Relaxed structures: NbSi2 on InAlP2(110)

The contact is strained to fit the semiconductor's face, in one or more orientations, and the learned potential PET-MAD chose the terminations. DFT then relaxed each cell, with the semiconductor's middle held.

A periodic cell with two interfaces (Al24In28Nb34P53Si59), relaxed in r2SCAN:
198
Lattice="8.0236 0 0 0 11.384 0 -0.7866 2.3187 41.0932" pbc="T T T"
In 2.006 2.846 0
In 6.018 2.846 0
P 0 4.398 0
P 4.012 4.398 0
In 2.006 8.538 0
In 6.018 8.538 0
P 0 10.09 0
P 4.012 10.09 0
P 2.006 1.294 2.006
P 6.018 1.294 2.006
Al 0 5.692 2.006
Al 4.012 5.692 2.006
P 2.006 6.986 2.006
P 6.018 6.986 2.006
Al 0 11.384 2.006
Al 4.012 11.384 2.006
In 2.006 2.846 4.012
In 6.018 2.846 4.012
P 0 4.398 4.012
P 4.012 4.398 4.012
In 2.006 8.538 4.012
In 6.018 8.538 4.012
P 0 10.09 4.012
P 4.012 10.09 4.012
P 2.006 1.294 6.018
P 6.018 1.294 6.018
Al 0 5.692 6.018
Al 4.012 5.692 6.018
P 2.006 6.986 6.018
P 6.018 6.986 6.018
Al 0 11.384 6.018
Al 4.012 11.384 6.018
P 0.034 10.045 7.949
In 2.025 2.924 8.021
In 2.02 8.508 8.011
In 6.038 8.56 7.951
P 4.024 10.049 7.979
In 5.967 2.846 8.062
P -0.052 4.387 8.085
P 4.018 4.481 8.145
P 2.081 1.242 9.911
Al 0.053 11.36 9.89
P 6.048 1.221 10.038
P 1.878 6.906 9.958
P 6.002 7.13 9.977
Al 4.006 11.255 10.01
Al -0.15 5.695 10.122
Al 4.014 5.889 10.188
In 1.523 8.402 11.934
In 5.984 8.741 11.986
P 3.708 9.896 12.005
P -0.055 10.356 12.03
In 6.922 2.058 12.29
In 2.179 1.781 12.368
P 7.625 5.232 12.571
P 4.223 5.626 12.643
Si 2.02 5.504 13.462
Si 4.607 1.855 13.627
Nb 3.227 7.754 14.141
Nb 0.741 3.41 14.242
Nb 5.771 4.075 14.169
Nb 6.081 6.964 14.169
Nb 3.46 11.05 14.2
Nb 0.476 11.618 14.211
Si 0.577 7.557 14.796
Si 3.267 3.646 14.914
Si 5.997 11.299 14.904
Si 4.884 9.122 15.48
Si 1.755 9.632 15.476
Si 2.129 1.564 15.614
Si 7.096 2.052 15.581
Si 7.474 5.335 15.63
Si 4.424 5.803 15.642
Nb 1.94 5.607 16.202
Nb 7.33 9.397 16.242
Nb 4.612 1.784 16.307
Si 3.067 7.871 16.83
Si 0.831 3.349 16.906
Si 5.729 4.025 16.901
Si 6.202 7.142 16.874
Si 3.536 10.89 16.867
Si 0.38 11.653 16.908
Si 0.616 7.485 17.527
Si 3.28 3.697 17.579
Si 5.972 11.277 17.557
Nb 7.511 5.266 18.348
Nb 4.413 5.909 18.335
Nb 4.841 9.063 18.319
Nb 1.732 9.695 18.325
Nb 2.164 1.479 18.355
Nb 7.084 2.115 18.363
Si 4.624 1.786 19.1
Si 1.95 5.589 19.08
Si 7.3 9.39 19.08
Si 0.801 3.413 19.782
Si 5.77 3.965 19.782
Si 6.151 7.209 19.764
Si 3.097 7.761 19.753
Si 3.478 10.997 19.763
Si 0.425 11.551 19.773
Nb 3.284 3.688 20.431
Nb 0.609 7.481 20.412
Nb 5.966 11.284 20.435
Si 2.195 1.435 21.088
Si 7.051 2.153 21.094
Si 7.536 5.231 21.086
Si 4.38 5.938 21.074
Si 4.873 9.028 21.068
Si 1.707 9.734 21.073
Si 7.301 9.385 21.748
Si 4.623 1.797 21.768
Si 1.952 5.585 21.753
Nb 0.827 3.368 22.522
Nb 5.752 4.006 22.546
Nb 6.173 7.159 22.503
Nb 3.076 7.807 22.494
Nb 3.496 10.963 22.514
Nb 0.397 11.602 22.526
Si 0.616 7.487 23.237
Si 3.289 3.68 23.268
Si 5.95 11.299 23.289
Si 4.808 9.112 23.945
Si 2.132 1.477 23.979
Si 7.106 2.057 23.99
Si 7.495 5.303 23.951
Si 4.441 5.867 23.966
Si 1.764 9.686 23.966
Nb 7.297 9.39 24.535
Nb 1.951 5.587 24.6
Nb 4.596 1.806 24.667
Si 0.883 3.318 25.23
Si 6.217 7.139 25.218
Si 3.038 7.833 25.196
Si 5.717 4.069 25.349
Si 3.565 10.905 25.329
Si 0.345 11.619 25.366
Si 0.625 7.483 25.804
Si 5.967 11.248 25.907
Si 3.289 3.764 25.968
Nb 4.832 8.96 26.624
Nb 1.778 9.634 26.64
Nb 7.071 2.128 26.699
Nb -0.477 5.311 26.69
Nb 4.416 6.038 26.744
Nb 2.183 12.853 26.71
Si 7.36 9.151 27.237
Si 4.607 2.121 27.427
Si 1.963 5.806 27.511
P 0.867 3.374 27.756
P 6.355 7.204 28.061
P 2.997 7.907 28.216
In 5.802 4.333 28.682
Nb 3 3.67 28.786
In 5.319 10.636 28.959
In 0.982 10.887 29.045
P 3.318 12.42 29.038
P 7.087 12.468 29.126
In 0.348 5.903 29.639
Al 3.168 8.082 30.784
P 1.271 3.599 30.976
Al 7.237 2.316 31.091
P 5.16 3.62 31.06
Al 7.298 7.929 31.127
P 5.264 9.184 31.05
P 1.186 9.37 31.073
Al 3.225 2.224 31.211
P 3.192 6.796 32.929
In 5.27 10.777 33.022
In 1.282 5.144 33.052
In 5.175 5.229 33.067
P 7.257 6.664 33.14
In 1.195 10.859 33.092
P 3.254 12.318 33.138
P 7.222 12.408 33.084
Al 3.225 2.319 35.076
Al 7.237 2.319 35.076
P 1.219 3.613 35.076
P 5.231 3.613 35.076
Al 3.225 8.011 35.076
Al 7.237 8.011 35.076
P 1.219 9.305 35.076
P 5.231 9.305 35.076
In 1.219 5.165 37.081
In 5.231 5.165 37.081
P 3.225 6.717 37.081
P 7.237 6.717 37.081
In 1.219 10.857 37.081
In 5.231 10.857 37.081
P 3.225 12.409 37.081
P 7.237 12.409 37.081
Al 3.225 2.319 39.087
Al 7.237 2.319 39.087
P 1.219 3.613 39.087
P 5.231 3.613 39.087
Al 3.225 8.011 39.087
Al 7.237 8.011 39.087
P 1.219 9.305 39.087
P 5.231 9.305 39.087

A periodic cell with two interfaces (Al18In19Nb23P38Si37), relaxed in r2SCAN:
135
Lattice="4.0118 5.692 0 -8.0236 5.692 0 -3.5384 3.3742 38.6881" pbc="T T T"
In -2.006 2.846 0
In 2.006 2.846 0
P -4.012 4.398 0
P 0 4.398 0
In -2.006 8.538 0
P -4.012 10.09 0
Al -4.012 5.692 2.006
Al 0 5.692 2.006
P -6.018 6.986 2.006
P -2.006 6.986 2.006
P 2.006 6.986 2.006
Al -4.012 11.384 2.006
In -2.006 2.846 4.012
P -4.012 4.398 4.012
P 0 4.398 4.012
In -6.018 8.538 4.012
In -2.006 8.538 4.012
P -4.012 10.09 4.012
Al -4.012 5.692 6.018
Al 0 5.692 6.018
P -6.018 6.986 6.018
P -2.006 6.986 6.018
P 2.006 6.986 6.018
Al -4.012 11.384 6.018
In -1.99 2.866 7.984
P -4.015 4.385 7.97
P 0.026 4.367 7.974
In -2.024 8.543 8.034
In -5.98 8.479 8.106
P -4.014 10.104 8.086
Al -0.035 5.735 9.912
Al -4.026 5.677 9.956
P 1.936 7.046 10.01
Al -4.037 11.502 10.046
P -2.112 7.037 10.161
P -5.982 7.003 10.278
In -3.93 3.099 11.191
P 0.051 3.901 11.37
Si -2.992 8.583 12.101
Nb -5.498 5.163 12.308
Nb -1.882 5.509 12.299
Nb -5.887 8.523 12.338
P -4.275 10.682 12.261
Nb -1.308 2.165 12.412
Si 0.358 6.729 13.161
Si -4.028 6.963 13.602
Si -3.187 3.667 13.738
Si 0.062 4.247 13.713
Si -7.22 6.694 13.71
Nb -1.588 8.144 14.349
Nb -5.66 11.11 14.39
Si -5.424 5.098 14.952
Si -1.92 5.555 15.01
Si -5.846 8.462 15.005
Si -1.381 2.297 15.083
Si 0.371 6.777 15.677
Si -3.628 9.616 15.673
Nb -3.947 7.033 16.335
Nb -3.318 3.683 16.394
Nb 0.06 4.173 16.407
Nb -7.332 6.522 16.368
Si -1.633 8.194 17.122
Si -5.646 11.035 17.156
Si -5.263 5.098 17.743
Si -1.999 5.611 17.75
Si -1.254 2.237 17.783
Si -6.007 8.477 17.753
Nb 0.372 6.774 18.434
Nb -3.635 9.622 18.413
Si -3.356 3.724 19.109
Si -7.353 6.56 19.112
Si -3.907 6.976 19.078
Si -7.93 9.818 19.108
Si -1.623 8.204 19.726
Si -5.636 11.041 19.757
Nb -1.931 5.604 20.434
Nb -5.334 5.114 20.462
Nb -9.344 7.934 20.482
Nb -5.939 8.453 20.476
Si 0.377 6.757 21.215
Si -3.62 9.608 21.232
Si -3.246 3.663 21.816
Si -7.3 6.524 21.841
Si -3.991 7.057 21.794
Si -8.019 9.861 21.81
Nb -1.643 8.188 22.631
Nb -5.633 11.025 22.57
Si -5.363 5.201 23.149
Si -1.876 5.483 23.129
Si -5.87 8.311 23.149
Si -9.427 7.989 23.274
Si 0.338 6.699 23.717
Si -3.548 9.761 23.743
Nb -7.9 9.803 24.434
Nb -3.429 3.783 24.464
Nb -7.341 6.659 24.535
Nb -3.802 6.923 24.471
Si -1.492 8.158 25.39
Nb -5.263 9.22 25.595
In -5.921 11.882 26.075
In -5.572 5.301 26.276
In -1.66 5.343 26.269
P -7.513 8.276 26.415
P 0.45 8.019 26.638
P -3.372 8.036 26.71
P -5.545 10.337 28.464
P -5.537 4.689 28.736
P -1.56 4.67 28.719
Al -7.566 9.086 28.662
Al -3.561 3.393 28.78
Al -3.533 9.134 28.802
In -5.532 11.856 30.565
In -1.54 6.238 30.674
In -5.565 6.268 30.688
P 0.492 7.72 30.709
P -7.579 7.772 30.659
P -3.547 7.764 30.72
Al -3.538 3.374 32.67
P -5.544 4.668 32.67
Al -7.55 9.066 32.67
Al -3.538 9.066 32.67
P -9.556 10.36 32.67
P -5.544 10.36 32.67
In -5.544 6.22 34.676
In -1.533 6.22 34.676
P -7.55 7.772 34.676
P -3.538 7.772 34.676
In -5.544 11.912 34.676
P -7.55 13.464 34.676
Al -3.538 3.374 36.682
Al -7.55 9.066 36.682
Al -3.538 9.066 36.682
P -9.556 10.36 36.682
P -5.544 10.36 36.682
P -1.533 10.36 36.682
